Relaxed structures from a DFT study of Ga in place of Al at the 180° domain wall on (10-10) in wurtzite AlN

They can include metastable forms and reference structures, such as a clean host or a free molecule. Learned potentials proposed many of the starting structures, and made any amorphous part.

The defect with the wall at one place (Al215GaN216), relaxed in r2SCAN+rVV10:
432
Lattice="14.9181 0 0 0 12.4148 0 -0.0006 1.5534 24.2525" pbc="T T T"
N 2.722 2.243 0.942
Al 4.642 2.243 0.948
N 7.695 2.242 0.942
Al 9.614 2.242 0.948
N 12.667 2.242 0.941
Al 14.588 2.242 0.947
N 2.722 5.346 0.941
Al 4.642 5.346 0.948
N 7.695 5.346 0.942
Al 9.614 5.346 0.947
N 12.667 5.346 0.941
Al 14.587 5.346 0.947
N 2.722 8.45 0.942
Al 4.642 8.45 0.948
N 7.695 8.45 0.942
Al 9.615 8.45 0.947
Al 14.588 8.45 0.947
N 12.667 8.45 0.941
N 2.722 11.554 0.942
Al 4.642 11.554 0.948
N 7.695 11.554 0.942
Al 9.615 11.554 0.948
N 12.667 11.554 0.941
Al 14.588 11.554 0.947
N 0.252 0.691 1.815
Al 2.141 0.691 1.805
N 5.225 0.691 1.816
Al 7.113 0.691 1.805
N 10.198 0.691 1.816
Al 12.086 0.691 1.805
N 0.253 3.795 1.815
Al 2.141 3.794 1.805
N 5.225 3.794 1.816
Al 7.113 3.794 1.805
N 10.198 3.794 1.816
Al 12.086 3.794 1.805
N 0.252 6.898 1.815
Al 2.141 6.898 1.805
N 5.225 6.898 1.816
Al 7.113 6.898 1.805
N 10.198 6.898 1.816
Al 12.086 6.898 1.805
N 0.252 10.002 1.815
Al 2.141 10.002 1.805
N 5.225 10.002 1.816
Al 7.113 10.002 1.805
N 10.198 10.002 1.816
Al 12.086 10.002 1.805
N 2.731 0.691 3.604
Al 4.626 0.691 3.61
N 7.704 0.691 3.604
Al 9.599 0.691 3.61
N 12.676 0.691 3.603
Al 14.572 0.691 3.609
N 2.731 3.795 3.603
Al 4.627 3.795 3.61
N 7.704 3.795 3.604
Al 9.599 3.795 3.61
N 12.676 3.795 3.603
Al 14.572 3.795 3.608
N 2.731 6.898 3.603
Al 4.627 6.898 3.61
N 7.704 6.898 3.604
Al 9.599 6.898 3.61
N 12.676 6.898 3.603
Al 14.572 6.898 3.608
N 2.731 10.002 3.604
Al 4.627 10.002 3.61
N 7.704 10.002 3.604
Al 9.599 10.002 3.61
N 12.677 10.002 3.603
Al 14.572 10.002 3.609
N 0.245 2.244 4.498
Al 2.144 2.243 4.497
N 5.218 2.243 4.5
Al 7.117 2.243 4.498
N 10.19 2.243 4.5
Al 12.089 2.243 4.497
N 0.245 5.347 4.499
Al 2.144 5.346 4.498
N 5.218 5.346 4.5
Al 7.117 5.346 4.498
N 10.19 5.346 4.5
Al 12.089 5.346 4.498
N 0.245 8.449 4.498
Al 2.144 8.45 4.497
N 5.218 8.45 4.5
Al 7.117 8.45 4.498
N 10.19 8.45 4.5
Al 12.089 8.45 4.497
N 0.245 11.554 4.498
Al 2.144 11.554 4.498
N 5.218 11.554 4.5
Al 7.116 11.554 4.498
N 10.191 11.554 4.5
Al 12.09 11.554 4.498
N 2.732 2.244 6.291
Al 4.629 2.243 6.293
N 7.704 2.243 6.292
Al 9.601 2.243 6.293
N 12.676 2.243 6.291
Al 14.574 2.244 6.29
N 2.731 5.347 6.292
Al 4.629 5.347 6.293
N 7.704 5.347 6.292
Al 9.601 5.347 6.293
N 12.676 5.347 6.292
Al 14.574 5.347 6.292
N 2.731 8.45 6.291
Al 4.629 8.45 6.293
N 7.704 8.45 6.291
Al 9.601 8.45 6.293
N 12.676 8.45 6.291
Al 14.574 8.449 6.29
N 2.731 11.554 6.292
Al 4.629 11.554 6.293
N 7.704 11.554 6.292
Al 9.601 11.554 6.293
N 12.677 11.554 6.292
Al 14.575 11.554 6.291
N 0.245 0.694 7.182
Al 2.143 0.692 7.186
N 5.218 0.691 7.187
Al 7.115 0.691 7.185
N 10.189 0.691 7.188
Al 12.087 0.692 7.185
N 0.244 3.795 7.187
Al 2.143 3.795 7.186
N 5.217 3.795 7.188
Al 7.115 3.795 7.186
N 10.19 3.795 7.188
Al 12.088 3.795 7.186
N 0.244 6.898 7.187
Al 2.143 6.898 7.186
N 5.217 6.898 7.188
Al 7.115 6.898 7.186
N 10.19 6.898 7.188
Al 12.088 6.898 7.186
N 0.245 9.999 7.182
Al 2.143 10.001 7.186
N 5.218 10.002 7.187
Al 7.115 10.002 7.185
N 10.189 10.002 7.188
Al 12.087 10.002 7.185
N 2.736 0.694 8.978
Al 4.633 0.693 8.981
N 7.701 0.692 8.979
Al 9.598 0.692 8.98
N 12.675 0.691 8.979
Al 14.575 0.696 8.973
N 2.731 3.795 8.98
Al 4.63 3.795 8.982
N 7.704 3.796 8.979
Al 9.602 3.795 8.982
N 12.676 3.795 8.979
Al 14.575 3.795 8.981
N 2.73 6.899 8.98
Al 4.629 6.898 8.982
N 7.704 6.898 8.979
Al 9.602 6.898 8.982
N 12.676 6.899 8.98
Al 14.576 6.898 8.981
N 2.735 9.999 8.978
Al 4.632 10.001 8.981
N 7.701 10.002 8.979
Al 9.598 10.001 8.98
N 12.675 10.003 8.979
Al 14.575 9.997 8.973
N 0.262 11.554 9.829
N 0.244 2.243 9.876
Al 2.141 2.243 9.871
N 5.218 2.244 9.876
Al 7.112 2.244 9.87
N 10.188 2.243 9.877
Al 12.083 2.243 9.87
N 0.244 5.347 9.876
Al 2.14 5.347 9.871
N 5.217 5.347 9.877
Al 7.112 5.347 9.87
N 10.189 5.347 9.877
Al 12.085 5.347 9.87
N 5.218 8.449 9.876
Al 7.111 8.449 9.87
N 0.244 8.451 9.876
Al 2.141 8.451 9.871
N 10.188 8.451 9.877
Al 12.083 8.451 9.87
Al 2.15 11.554 9.866
N 5.216 11.554 9.876
Al 7.111 11.554 9.87
N 10.18 11.554 9.873
Al 12.072 11.554 9.862
N 2.743 2.246 11.664
Al 4.629 2.245 11.675
N 7.708 2.244 11.664
Al 9.594 2.245 11.676
N 12.681 2.243 11.664
Al 14.569 2.253 11.674
N 2.739 5.347 11.665
Al 4.626 5.347 11.676
N 7.711 5.347 11.665
Al 9.598 5.347 11.676
N 12.682 5.347 11.665
Al 14.571 5.347 11.675
N 2.742 8.448 11.664
Al 4.629 8.449 11.675
N 7.707 8.449 11.664
Al 9.594 8.449 11.676
Al 14.569 8.441 11.674
N 12.681 8.451 11.664
N 2.736 11.554 11.666
Al 4.626 11.554 11.676
N 7.708 11.554 11.664
Al 9.597 11.554 11.676
N 12.626 11.554 11.663
Ga 14.565 11.554 11.673
N 0.235 3.8 12.54
Al 2.156 3.796 12.534
N 5.208 3.796 12.541
Al 7.127 3.796 12.534
N 10.179 3.796 12.54
Al 12.099 3.796 12.534
N 0.235 6.895 12.54
Al 2.156 6.898 12.534
N 5.208 6.898 12.541
Al 7.127 6.898 12.534
N 10.179 6.898 12.54
Al 12.099 6.898 12.534
Al 2.164 9.998 12.538
N 5.207 10.002 12.54
Al 7.128 10.002 12.534
N 10.169 9.999 12.544
Al 12.086 9.995 12.536
Al 2.164 13.11 12.538
N 5.207 13.106 12.54
Al 7.128 13.106 12.534
N 10.168 13.109 12.544
Al 12.085 13.113 12.536
N 0.25 9.965 12.559
N 0.25 13.143 12.559
Al 0.335 3.796 14.419
N 2.255 3.795 14.413
Al 5.307 3.796 14.419
N 7.228 3.796 14.412
Al 10.279 3.795 14.419
N 12.199 3.795 14.412
Al 0.335 6.899 14.419
N 2.255 6.9 14.413
Al 5.307 6.898 14.419
N 7.228 6.899 14.412
Al 10.279 6.899 14.419
N 12.199 6.899 14.412
Al 0.342 9.999 14.429
N 2.262 10.003 14.418
Al 5.307 10.002 14.419
N 7.227 10.002 14.412
Al 10.274 10.002 14.422
N 12.196 10.002 14.413
Al 0.342 13.11 14.43
N 2.263 13.106 14.418
Al 5.307 13.107 14.419
N 7.227 13.107 14.413
Al 10.274 13.107 14.422
N 12.196 13.107 14.412
Al 2.839 2.245 15.279
N 4.726 2.245 15.289
Al 7.808 2.244 15.277
N 9.695 2.245 15.289
Al 12.781 2.244 15.277
N 14.67 2.246 15.293
Al 2.836 5.347 15.277
N 4.724 5.347 15.288
Al 7.809 5.347 15.277
N 9.697 5.347 15.288
Al 12.781 5.347 15.276
N 14.669 5.348 15.288
Al 2.839 8.449 15.279
N 4.726 8.45 15.288
N 9.695 8.449 15.289
N 14.67 8.448 15.292
Al 7.808 8.45 15.277
Al 12.781 8.451 15.277
Al 2.841 11.555 15.281
N 4.728 11.554 15.289
Al 7.806 11.555 15.277
N 9.694 11.554 15.29
Al 12.781 11.555 15.274
N 14.671 11.554 15.287
Al 0.35 2.245 17.085
N 2.246 2.244 17.078
Al 5.323 2.244 17.083
N 7.218 2.244 17.076
Al 10.295 2.244 17.083
N 12.19 2.244 17.076
Al 0.35 5.347 17.082
N 2.245 5.348 17.076
Al 5.322 5.347 17.082
N 7.218 5.347 17.076
Al 10.295 5.347 17.082
N 12.19 5.347 17.075
Al 0.35 8.449 17.085
N 2.246 8.45 17.077
Al 5.323 8.451 17.083
N 7.218 8.451 17.076
Al 10.295 8.45 17.083
N 12.19 8.451 17.076
Al 0.35 11.555 17.083
N 2.245 11.555 17.078
Al 5.324 11.555 17.083
N 7.218 11.555 17.077
Al 10.295 11.555 17.082
N 12.191 11.555 17.074
Al 2.833 3.796 17.97
N 4.732 3.796 17.973
Al 7.805 3.796 17.97
N 9.704 3.796 17.973
Al 12.778 3.796 17.969
N 14.677 3.796 17.974
Al 2.833 6.899 17.97
N 4.731 6.899 17.973
Al 7.805 6.899 17.97
N 9.704 6.899 17.973
Al 12.778 6.899 17.969
N 14.677 6.898 17.974
Al 2.833 10.002 17.97
N 4.731 10.003 17.973
Al 7.806 10.003 17.97
N 9.704 10.003 17.972
Al 12.778 10.003 17.969
N 14.677 10.003 17.973
Al 2.833 13.107 17.97
N 4.732 13.107 17.973
Al 7.806 13.107 17.97
N 9.704 13.107 17.972
Al 12.778 13.107 17.969
N 14.677 13.107 17.973
Al 0.346 3.796 19.767
N 2.245 3.796 19.764
Al 5.319 3.796 19.767
N 7.218 3.796 19.764
Al 10.291 3.796 19.767
N 12.19 3.796 19.764
Al 0.346 6.899 19.767
N 2.245 6.899 19.764
Al 5.319 6.899 19.767
N 7.218 6.899 19.764
Al 10.291 6.899 19.767
N 12.19 6.899 19.764
Al 0.346 10.003 19.767
N 2.245 10.003 19.764
Al 5.319 10.003 19.767
N 7.218 10.003 19.764
Al 10.292 10.003 19.767
N 12.191 10.003 19.763
Al 0.346 13.107 19.767
N 2.245 13.107 19.764
Al 5.319 13.107 19.767
N 7.218 13.107 19.764
Al 10.292 13.107 19.767
N 12.19 13.107 19.763
Al 2.836 2.244 20.654
N 4.731 2.244 20.66
Al 7.809 2.244 20.654
N 9.704 2.244 20.66
Al 12.781 2.244 20.653
N 14.677 2.244 20.66
Al 2.836 5.347 20.654
N 4.731 5.347 20.66
Al 7.809 5.347 20.654
N 9.704 5.348 20.66
Al 12.781 5.348 20.654
N 14.677 5.348 20.661
Al 2.836 8.451 20.654
N 4.731 8.451 20.66
Al 7.809 8.451 20.654
N 9.704 8.451 20.66
Al 12.781 8.451 20.653
N 14.677 8.451 20.66
Al 2.836 11.555 20.654
N 4.731 11.555 20.66
Al 7.809 11.555 20.654
N 9.704 11.555 20.66
Al 12.781 11.555 20.653
N 14.677 11.555 20.66
N 2.237 2.244 22.448
N 7.21 2.244 22.448
N 12.183 2.244 22.448
N 2.237 5.348 22.448
N 7.21 5.348 22.448
N 12.183 5.348 22.448
N 2.237 8.451 22.448
N 7.21 8.451 22.448
N 12.183 8.451 22.447
N 2.237 11.555 22.448
N 7.21 11.555 22.448
N 12.183 11.555 22.447
Al 0.349 2.244 22.459
Al 5.322 2.244 22.459
Al 10.295 2.244 22.459
Al 0.349 5.348 22.459
Al 5.322 5.348 22.459
Al 10.295 5.348 22.459
Al 0.349 8.451 22.459
Al 5.322 8.451 22.459
Al 10.295 8.451 22.459
Al 0.349 11.555 22.459
Al 5.322 11.555 22.459
Al 10.295 11.555 22.459
Al 2.821 3.796 23.316
N 4.741 3.796 23.322
Al 7.793 3.796 23.316
N 9.713 3.796 23.322
Al 12.766 3.796 23.316
N 14.686 3.796 23.322
Al 2.821 6.899 23.316
N 4.741 6.899 23.322
Al 7.793 6.899 23.316
N 9.713 6.899 23.322
Al 12.766 6.899 23.316
N 14.686 6.899 23.322
Al 2.82 10.003 23.316
N 4.741 10.003 23.322
Al 7.793 10.003 23.316
N 9.713 10.003 23.322
Al 12.766 10.003 23.316
N 14.686 10.003 23.322
Al 2.821 13.107 23.316
N 4.741 13.107 23.322
Al 7.793 13.107 23.316
N 9.713 13.107 23.322
Al 12.766 13.107 23.316
N 14.686 13.107 23.322

The defect with the wall at one place (Al215GaN216), relaxed in r2SCAN+rVV10:
432
Lattice="14.9181 0 0 0 12.4148 0 -0.0006 1.5534 24.2525" pbc="T T T"
N 2.722 2.242 0.941
Al 4.642 2.242 0.948
N 7.695 2.242 0.942
Al 9.614 2.242 0.947
N 12.668 2.242 0.941
Al 14.587 2.242 0.947
N 2.722 5.346 0.941
Al 4.642 5.346 0.947
N 7.695 5.346 0.941
Al 9.614 5.346 0.947
N 12.667 5.346 0.941
Al 14.587 5.346 0.947
N 2.722 8.45 0.941
Al 4.642 8.45 0.947
N 7.695 8.45 0.941
Al 9.615 8.45 0.947
N 12.667 8.45 0.941
Al 14.587 8.45 0.947
N 2.722 11.554 0.941
Al 4.642 11.553 0.948
N 7.695 11.554 0.942
Al 9.615 11.554 0.947
N 12.668 11.554 0.941
Al 14.588 11.553 0.947
N 0.253 0.691 1.815
Al 2.141 0.691 1.805
N 5.225 0.691 1.816
Al 7.113 0.691 1.805
N 10.198 0.691 1.816
Al 12.086 0.691 1.805
N 0.253 3.794 1.815
Al 2.141 3.794 1.805
N 5.225 3.794 1.815
Al 7.113 3.794 1.805
N 10.198 3.794 1.815
Al 12.086 3.794 1.805
N 0.253 6.898 1.815
Al 2.141 6.898 1.805
N 5.225 6.898 1.815
Al 7.113 6.898 1.805
N 10.198 6.898 1.815
Al 12.086 6.898 1.805
N 0.253 10.002 1.815
Al 2.141 10.002 1.805
N 5.225 10.002 1.816
Al 7.113 10.002 1.805
N 10.198 10.002 1.816
Al 12.086 10.002 1.805
N 2.731 0.691 3.604
Al 4.626 0.691 3.61
N 7.704 0.691 3.604
Al 9.599 0.691 3.61
N 12.677 0.691 3.604
Al 14.572 0.691 3.609
N 2.732 3.795 3.603
Al 4.627 3.795 3.61
N 7.704 3.795 3.604
Al 9.599 3.795 3.61
N 12.677 3.795 3.603
Al 14.572 3.795 3.608
N 2.732 6.898 3.603
Al 4.627 6.898 3.61
N 7.704 6.898 3.604
Al 9.599 6.898 3.609
N 12.677 6.898 3.603
Al 14.572 6.898 3.608
N 2.731 10.002 3.604
Al 4.627 10.002 3.61
N 7.704 10.002 3.604
Al 9.599 10.002 3.61
N 12.677 10.002 3.604
Al 14.572 10.002 3.609
N 0.245 2.243 4.498
Al 2.144 2.243 4.497
N 5.218 2.243 4.5
Al 7.117 2.243 4.498
N 10.191 2.243 4.5
Al 12.09 2.243 4.497
N 0.245 5.346 4.5
Al 2.144 5.346 4.498
N 5.218 5.346 4.5
Al 7.117 5.346 4.498
N 10.191 5.346 4.5
Al 12.09 5.346 4.498
N 0.245 8.449 4.498
Al 2.144 8.45 4.497
N 5.218 8.45 4.5
Al 7.117 8.45 4.498
N 10.19 8.45 4.5
Al 12.09 8.45 4.497
N 0.245 11.554 4.499
Al 2.144 11.554 4.498
N 5.218 11.554 4.5
Al 7.117 11.554 4.498
N 10.191 11.554 4.5
Al 12.09 11.554 4.498
N 2.732 2.244 6.291
Al 4.629 2.243 6.292
N 7.704 2.243 6.292
Al 9.602 2.243 6.292
N 12.676 2.243 6.291
Al 14.574 2.244 6.29
N 2.731 5.347 6.292
Al 4.629 5.346 6.293
N 7.704 5.346 6.292
Al 9.602 5.347 6.293
N 12.677 5.347 6.292
Al 14.575 5.347 6.292
N 2.732 8.45 6.291
Al 4.629 8.45 6.292
N 7.704 8.45 6.291
Al 9.601 8.45 6.292
N 12.677 8.45 6.291
Al 14.575 8.449 6.29
N 2.731 11.554 6.292
Al 4.629 11.554 6.293
N 7.704 11.554 6.292
Al 9.601 11.554 6.293
N 12.677 11.554 6.292
Al 14.575 11.554 6.291
N 0.245 0.693 7.182
Al 2.144 0.692 7.187
N 5.218 0.691 7.187
Al 7.115 0.691 7.186
N 10.19 0.691 7.188
Al 12.088 0.691 7.186
N 0.245 3.795 7.188
Al 2.143 3.795 7.187
N 5.218 3.795 7.188
Al 7.116 3.795 7.187
N 10.19 3.795 7.188
Al 12.088 3.795 7.187
N 0.245 6.899 7.188
Al 2.143 6.898 7.187
N 5.218 6.898 7.188
Al 7.116 6.898 7.187
N 10.19 6.898 7.188
Al 12.088 6.899 7.188
N 0.245 9.999 7.183
Al 2.144 10.001 7.187
N 5.218 10.002 7.187
Al 7.115 10.002 7.186
N 10.19 10.002 7.188
Al 12.088 10.002 7.186
N 2.736 0.694 8.978
Al 4.632 0.692 8.979
N 7.701 0.692 8.979
Al 9.598 0.693 8.979
N 12.675 0.691 8.979
Al 14.574 0.696 8.972
N 2.731 3.795 8.98
Al 4.629 3.795 8.98
N 7.704 3.795 8.979
Al 9.602 3.795 8.98
N 12.676 3.794 8.98
Al 14.575 3.795 8.98
N 2.731 6.899 8.98
Al 4.629 6.898 8.98
N 7.704 6.898 8.98
Al 9.602 6.898 8.98
N 12.676 6.899 8.98
Al 14.575 6.899 8.98
N 2.736 10 8.978
Al 4.632 10.001 8.979
N 7.701 10.001 8.979
Al 9.598 10.001 8.979
N 12.676 10.003 8.98
Al 14.574 9.997 8.972
N 0.262 11.554 9.832
N 0.245 2.243 9.876
Al 2.144 2.243 9.876
N 5.219 2.244 9.876
Al 7.115 2.244 9.875
N 10.188 2.243 9.876
Al 12.086 2.242 9.875
N 0.244 5.347 9.876
Al 2.143 5.347 9.875
N 5.217 5.347 9.877
Al 7.115 5.347 9.875
N 10.19 5.347 9.877
Al 12.088 5.347 9.875
N 5.218 8.449 9.876
Al 7.114 8.449 9.875
N 0.245 8.451 9.877
Al 2.144 8.451 9.876
N 10.188 8.451 9.877
Al 12.086 8.451 9.876
Al 2.152 11.554 9.871
N 5.217 11.554 9.876
Al 7.115 11.554 9.875
N 10.18 11.554 9.872
Al 12.075 11.554 9.867
N 2.736 2.246 11.667
Al 4.633 2.245 11.67
N 7.701 2.244 11.668
Al 9.599 2.245 11.67
N 12.675 2.243 11.668
Al 14.574 2.252 11.67
N 2.732 5.347 11.668
Al 4.63 5.347 11.67
N 7.704 5.347 11.668
Al 9.603 5.347 11.67
N 12.676 5.347 11.668
Al 14.576 5.347 11.67
N 2.736 8.448 11.667
Al 4.633 8.449 11.67
N 7.701 8.449 11.668
Al 9.599 8.448 11.67
Al 14.575 8.442 11.67
N 12.676 8.451 11.669
N 2.73 11.554 11.669
Al 4.631 11.554 11.671
N 7.702 11.554 11.668
Al 9.602 11.554 11.67
N 12.618 11.554 11.668
Ga 14.568 11.554 11.671
N 0.245 3.8 12.566
Al 2.141 3.796 12.559
N 5.218 3.796 12.566
Al 7.112 3.796 12.56
N 10.189 3.796 12.565
Al 12.084 3.796 12.559
N 0.245 6.895 12.566
Al 2.141 6.898 12.559
N 5.218 6.898 12.566
Al 7.112 6.898 12.56
N 10.189 6.898 12.565
Al 12.084 6.898 12.559
N 0.261 9.964 12.588
Al 2.15 9.998 12.562
N 5.217 10.002 12.566
Al 7.112 10.002 12.559
N 10.18 9.999 12.567
Al 12.072 9.995 12.563
N 0.261 13.144 12.588
Al 2.15 13.11 12.562
N 5.217 13.106 12.566
Al 7.112 13.106 12.559
N 10.18 13.11 12.567
Al 12.072 13.113 12.563
N 2.738 3.795 14.354
Al 4.626 3.796 14.365
N 7.711 3.796 14.354
Al 9.599 3.796 14.364
N 12.683 3.795 14.353
Al 14.572 3.796 14.365
N 2.738 6.899 14.354
Al 4.626 6.899 14.365
N 7.711 6.899 14.354
Al 9.599 6.899 14.364
N 12.684 6.899 14.353
Al 14.573 6.898 14.365
N 2.743 10.002 14.357
Al 4.629 10.002 14.366
N 7.708 10.002 14.355
Al 9.595 10.002 14.367
N 12.683 10.002 14.353
Al 14.571 9.998 14.373
N 2.743 13.107 14.357
Al 4.629 13.107 14.366
N 7.708 13.107 14.355
Al 9.595 13.107 14.367
N 12.682 13.107 14.353
Al 14.571 13.11 14.374
N 0.235 2.247 15.234
Al 2.155 2.244 15.224
N 5.209 2.245 15.229
Al 7.127 2.244 15.223
N 10.18 2.244 15.229
Al 12.1 2.244 15.223
N 0.235 5.347 15.23
Al 2.155 5.347 15.222
N 5.208 5.347 15.229
Al 7.128 5.347 15.222
N 10.181 5.347 15.228
Al 12.101 5.347 15.222
N 0.235 8.447 15.234
N 5.208 8.449 15.229
Al 7.127 8.45 15.223
Al 12.1 8.45 15.223
Al 2.155 8.451 15.224
N 10.18 8.45 15.229
N 0.235 11.554 15.229
Al 2.157 11.554 15.222
N 5.209 11.554 15.229
Al 7.127 11.554 15.223
N 10.178 11.554 15.228
Al 12.098 11.554 15.221
Al 0.335 2.245 17.111
N 2.255 2.244 17.103
Al 5.307 2.244 17.108
N 7.227 2.244 17.101
Al 10.279 2.244 17.108
N 12.199 2.244 17.101
Al 0.334 5.347 17.108
N 2.255 5.347 17.101
Al 5.307 5.347 17.107
N 7.227 5.347 17.101
Al 10.28 5.347 17.107
N 12.2 5.347 17.101
Al 0.335 8.45 17.11
N 2.255 8.451 17.102
Al 5.307 8.451 17.108
N 7.227 8.451 17.101
Al 10.279 8.451 17.108
N 12.2 8.451 17.101
Al 0.335 11.554 17.108
N 2.255 11.555 17.101
Al 5.307 11.555 17.108
N 7.228 11.555 17.102
Al 10.279 11.555 17.107
N 12.199 11.555 17.1
Al 2.837 3.796 17.964
N 4.724 3.796 17.976
Al 7.809 3.796 17.964
N 9.697 3.796 17.975
Al 12.782 3.796 17.964
N 14.669 3.796 17.977
Al 2.837 6.899 17.964
N 4.724 6.899 17.976
Al 7.809 6.899 17.964
N 9.697 6.899 17.975
Al 12.782 6.899 17.964
N 14.669 6.898 17.977
Al 2.837 10.003 17.964
N 4.724 10.003 17.975
Al 7.809 10.003 17.964
N 9.697 10.003 17.975
Al 12.782 10.003 17.963
N 14.67 10.003 17.976
Al 2.837 13.106 17.964
N 4.724 13.107 17.976
Al 7.809 13.107 17.964
N 9.697 13.107 17.975
Al 12.782 13.106 17.963
N 14.67 13.106 17.976
Al 0.349 3.796 19.772
N 2.245 3.796 19.764
Al 5.321 3.796 19.771
N 7.218 3.796 19.763
Al 10.294 3.796 19.771
N 12.19 3.796 19.763
Al 0.349 6.899 19.772
N 2.245 6.899 19.764
Al 5.321 6.899 19.771
N 7.218 6.899 19.763
Al 10.294 6.899 19.771
N 12.19 6.899 19.763
Al 0.349 10.003 19.771
N 2.245 10.003 19.764
Al 5.321 10.003 19.771
N 7.218 10.003 19.763
Al 10.294 10.003 19.771
N 12.19 10.003 19.763
Al 0.348 13.107 19.771
N 2.245 13.107 19.764
Al 5.321 13.107 19.771
N 7.218 13.107 19.764
Al 10.294 13.107 19.771
N 12.19 13.107 19.763
Al 2.835 2.244 20.652
N 4.731 2.244 20.66
Al 7.808 2.244 20.652
N 9.704 2.244 20.66
Al 12.78 2.244 20.652
N 14.677 2.244 20.66
Al 2.835 5.347 20.652
N 4.731 5.347 20.66
Al 7.807 5.347 20.652
N 9.704 5.347 20.66
Al 12.78 5.347 20.652
N 14.677 5.348 20.661
Al 2.835 8.451 20.652
N 4.731 8.451 20.66
Al 7.807 8.451 20.652
N 9.704 8.451 20.66
Al 12.78 8.451 20.652
N 14.677 8.451 20.66
Al 2.835 11.555 20.652
N 4.731 11.555 20.66
Al 7.807 11.555 20.652
N 9.704 11.555 20.66
Al 12.78 11.555 20.652
N 14.677 11.555 20.66
N 2.238 2.244 22.448
N 7.21 2.244 22.448
N 12.183 2.244 22.448
N 2.238 5.348 22.448
N 7.21 5.348 22.448
N 12.183 5.348 22.448
N 2.238 8.451 22.448
N 7.21 8.451 22.448
N 12.183 8.451 22.447
N 2.237 11.555 22.448
N 7.21 11.555 22.448
N 12.183 11.555 22.448
Al 0.35 2.244 22.459
Al 5.322 2.244 22.459
Al 10.295 2.244 22.459
Al 0.35 5.347 22.46
Al 5.322 5.347 22.459
Al 10.295 5.348 22.459
Al 0.35 8.451 22.459
Al 5.322 8.451 22.459
Al 10.295 8.451 22.459
Al 0.35 11.555 22.459
Al 5.322 11.555 22.459
Al 10.295 11.555 22.459
Al 2.821 3.796 23.316
N 4.741 3.796 23.322
Al 7.793 3.796 23.316
N 9.713 3.796 23.322
Al 12.766 3.796 23.316
N 14.686 3.796 23.322
Al 2.821 6.899 23.316
N 4.741 6.899 23.322
Al 7.793 6.899 23.316
N 9.713 6.899 23.322
Al 12.766 6.899 23.315
N 14.686 6.899 23.322
Al 2.821 10.003 23.316
N 4.741 10.003 23.322
Al 7.793 10.003 23.316
N 9.713 10.003 23.322
Al 12.766 10.003 23.315
N 14.686 10.003 23.322
Al 2.821 13.107 23.316
N 4.741 13.107 23.322
Al 7.793 13.107 23.316
N 9.713 13.107 23.322
Al 12.766 13.107 23.316
N 14.686 13.107 23.322
